Relaxed surfaces of KRhP2O7 (P21/c)

Miller indices refer to the conventional cell with roughly a = 7.3 Å, b = 10.0 Å, c = 8.2 Å, beta = 106.8°. A slab's termination, or an adsorbate's site, needn't be the most stable one. Unless it was free, the lattice is the bulk crystal's, which may come from another functional.

A (110) slab with H added as an adsorbate (1 H, 8 K, 56 O, 16 P and 8 Rh atoms, net moment 1 μB), relaxed in RPBE with the first 65 atoms held:
89
Lattice="8.4259 0 0 2.2409 12.521 0 0 0 28.0127" pbc="T T F"
O 6.099 7.579 6.607
K 5.139 10.166 6.635
O 6.38 12.506 6.765
K 6.266 3.45 7.689
O 6.316 0.048 7.988
P 4.77 0.243 8.106
P 5.929 7.226 8.054
O 4.681 6.093 8.153
O 9.786 7.867 8.433
O 10.088 10.338 8.554
O 4.404 1.653 8.681
O 8.288 1.841 8.812
O 7.05 6.422 8.762
O 5.38 8.482 8.833
Rh 10.315 12.342 8.956
Rh 9.062 6.076 9.085
O 2.502 5.367 9.175
O 6.464 11.64 9.199
O 3.957 12 9.315
P 1.62 9.056 9.391
P 3.982 5.541 9.508
O 8.368 4.168 9.617
O 4.64 4.17 9.811
O 2.065 2.697 9.858
P 0.563 2.763 9.86
P 5.19 11.805 10.213
O 8.683 9.182 10.346
O 2.75 8.912 10.427
Rh 3.94 2.319 10.551
O 4.313 6.481 10.705
Rh 4.762 8.491 10.771
O 9.632 12.483 10.843
O 8.856 6.668 10.967
O 5.18 10.532 11.101
O 3.304 0.451 11.196
O 5.936 2.144 11.166
O 8.442 2.283 11.344
O 6.656 7.936 11.362
P 8.164 8.043 11.376
P 7.142 1.321 11.617
K 6.512 4.943 11.878
O 3.472 3.273 12.413
O 8.796 8.363 12.743
K 2.122 10.609 12.685
K 2.359 6.103 12.828
O 4.112 8.349 12.769
O 7.195 0.919 13.1
K 6.396 11.77 13.634
P 3.525 2.871 13.896
P 4.744 8.67 14.137
O 2.225 1.908 14.169
O 6.252 8.776 14.151
O 4.731 2.047 14.347
O 7.362 3.74 14.317
O 7.728 6.18 14.412
O 4.051 10.044 14.546
O 3.276 4.229 14.67
Rh 8.146 8.221 14.741
O 8.595 10.232 14.808
Rh 6.726 1.873 14.962
O 1.732 7.8 15.086
O 4.225 7.531 15.167
P 7.717 4.907 15.3
P 1.678 1.428 15.653
O 8.602 1.494 15.654
O 6.03 0.021 15.714
O 2.306 0.014 15.862
P 8.94 11.169 15.999
P 2.86 7.661 16.129
O 8.853 4.729 16.298
O 6.36 5.081 16.28
O 10.421 11.359 16.303
Rh 3.853 10.644 16.441
Rh 2.483 4.373 16.728
O 7.526 8.223 16.672
O 2.33 2.318 16.751
O 6.292 2.573 16.878
O 5.853 10.276 16.91
O 2.761 6.423 17.026
O 3.115 8.859 17.082
P 5.833 3.973 17.31
O 8.266 10.606 17.363
P 7.024 9.463 17.508
K 4.311 0.653 17.721
O 4.369 4.147 17.663
K 8.644 6.703 18.534
O 6.622 4.304 18.714
O 6.981 9.062 18.955
H 5.942 4.609 19.34

A (110) slab with H added as an adsorbate (1 H, 8 K, 56 O, 16 P and 8 Rh atoms, net moment 1 μB), relaxed in RPBE with the first 65 atoms held:
89
Lattice="8.4259 0 0 2.2409 12.521 0 0 0 28.0127" pbc="T T F"
O 6.099 7.579 6.607
K 5.139 10.166 6.635
O 6.38 12.506 6.765
K 6.266 3.45 7.689
O 6.316 0.048 7.988
P 4.77 0.243 8.106
P 5.929 7.226 8.054
O 4.681 6.093 8.153
O 9.786 7.867 8.433
O 10.088 10.338 8.554
O 4.404 1.653 8.681
O 8.288 1.841 8.812
O 7.05 6.422 8.762
O 5.38 8.482 8.833
Rh 10.315 12.342 8.956
Rh 9.062 6.076 9.085
O 2.502 5.367 9.175
O 6.464 11.64 9.199
O 3.957 12 9.315
P 1.62 9.056 9.391
P 3.982 5.541 9.508
O 8.368 4.168 9.617
O 4.64 4.17 9.811
O 2.065 2.697 9.858
P 0.563 2.763 9.86
P 5.19 11.805 10.213
O 8.683 9.182 10.346
O 2.75 8.912 10.427
Rh 3.94 2.319 10.551
O 4.313 6.481 10.705
Rh 4.762 8.491 10.771
O 9.632 12.483 10.843
O 8.856 6.668 10.967
O 5.18 10.532 11.101
O 3.304 0.451 11.196
O 5.936 2.144 11.166
O 8.442 2.283 11.344
O 6.656 7.936 11.362
P 8.164 8.043 11.376
P 7.142 1.321 11.617
K 6.512 4.943 11.878
O 3.472 3.273 12.413
O 8.796 8.363 12.743
K 2.122 10.609 12.685
K 2.359 6.103 12.828
O 4.112 8.349 12.769
O 7.195 0.919 13.1
K 6.396 11.77 13.634
P 3.525 2.871 13.896
P 4.744 8.67 14.137
O 2.225 1.908 14.169
O 6.252 8.776 14.151
O 4.731 2.047 14.347
O 7.362 3.74 14.317
O 7.728 6.18 14.412
O 4.051 10.044 14.546
O 3.276 4.229 14.67
Rh 8.146 8.221 14.741
O 8.595 10.232 14.808
Rh 6.726 1.873 14.962
O 1.732 7.8 15.086
O 4.225 7.531 15.167
P 7.717 4.907 15.3
P 1.678 1.428 15.653
O 8.602 1.494 15.654
O 6.031 0.022 15.711
O 2.302 0.023 15.887
P 8.93 11.168 16.007
P 2.861 7.65 16.124
O 8.942 4.697 16.196
O 6.416 5.076 16.285
O 10.414 11.343 16.327
Rh 3.854 10.631 16.43
O 2.316 2.344 16.744
O 7.536 8.221 16.675
O 6.276 2.546 16.821
Rh 2.511 4.372 16.763
O 5.861 10.279 16.78
O 2.789 6.396 16.998
O 3.13 8.848 17.075
P 5.888 3.964 17.388
O 8.237 10.611 17.359
O 4.338 4.059 17.513
P 6.992 9.471 17.471
K 4.376 0.759 17.836
H 2.004 4.379 18.211
O 6.536 4.238 18.715
K 7.979 6.494 18.829
O 6.85 9.104 18.915

A (110) slab (8 K, 56 O, 16 P and 8 Rh atoms), relaxed in RPBE with the first 65 atoms held:
88
Lattice="8.4259 0 0 2.2409 12.521 0 0 0 28.0127" pbc="T T F"
O 6.099 7.579 6.607
K 5.139 10.166 6.635
O 6.38 12.506 6.765
K 6.266 3.45 7.689
O 6.316 0.048 7.988
P 4.77 0.243 8.106
P 5.929 7.226 8.054
O 4.681 6.093 8.153
O 9.786 7.867 8.433
O 10.088 10.338 8.554
O 4.404 1.653 8.681
O 8.288 1.841 8.812
O 7.05 6.422 8.762
O 5.38 8.482 8.833
Rh 10.315 12.342 8.956
Rh 9.062 6.076 9.085
O 2.502 5.367 9.175
O 6.464 11.64 9.199
O 3.957 12 9.315
P 1.62 9.056 9.391
P 3.982 5.541 9.508
O 8.368 4.168 9.617
O 4.64 4.17 9.811
O 2.065 2.697 9.858
P 0.563 2.763 9.86
P 5.19 11.805 10.213
O 8.683 9.182 10.346
O 2.75 8.912 10.427
Rh 3.94 2.319 10.551
O 4.313 6.481 10.705
Rh 4.762 8.491 10.771
O 9.632 12.483 10.843
O 8.856 6.668 10.967
O 5.18 10.532 11.101
O 3.304 0.451 11.196
O 5.936 2.144 11.166
O 8.442 2.283 11.344
O 6.656 7.936 11.362
P 8.164 8.043 11.376
P 7.142 1.321 11.617
K 6.512 4.943 11.878
O 3.472 3.273 12.413
O 8.796 8.363 12.743
K 2.122 10.609 12.685
K 2.359 6.103 12.828
O 4.112 8.349 12.769
O 7.195 0.919 13.1
K 6.396 11.77 13.634
P 3.525 2.871 13.896
P 4.744 8.67 14.137
O 2.225 1.908 14.169
O 6.252 8.776 14.151
O 4.731 2.047 14.347
O 7.362 3.74 14.317
O 7.728 6.18 14.412
O 4.051 10.044 14.546
O 3.276 4.229 14.67
Rh 8.146 8.221 14.741
O 8.595 10.232 14.808
Rh 6.726 1.873 14.962
O 1.732 7.8 15.086
O 4.225 7.531 15.167
P 7.717 4.907 15.3
P 1.678 1.428 15.653
O 8.602 1.494 15.654
O 6.027 0.021 15.703
O 2.299 0.023 15.895
P 8.926 11.171 16.005
P 2.861 7.656 16.122
O 8.95 4.709 16.198
O 6.442 5.074 16.312
O 10.405 11.345 16.338
Rh 3.846 10.636 16.428
Rh 2.594 4.37 16.557
O 2.378 2.35 16.701
O 7.529 8.23 16.678
O 6.262 2.54 16.831
O 5.857 10.288 16.755
O 2.821 6.374 16.959
O 3.122 8.845 17.081
P 5.898 3.951 17.406
O 8.226 10.619 17.358
O 4.351 4.145 17.525
P 6.98 9.485 17.46
K 4.401 0.74 17.821
O 6.53 4.211 18.746
K 7.775 6.548 18.886
O 6.814 9.132 18.907
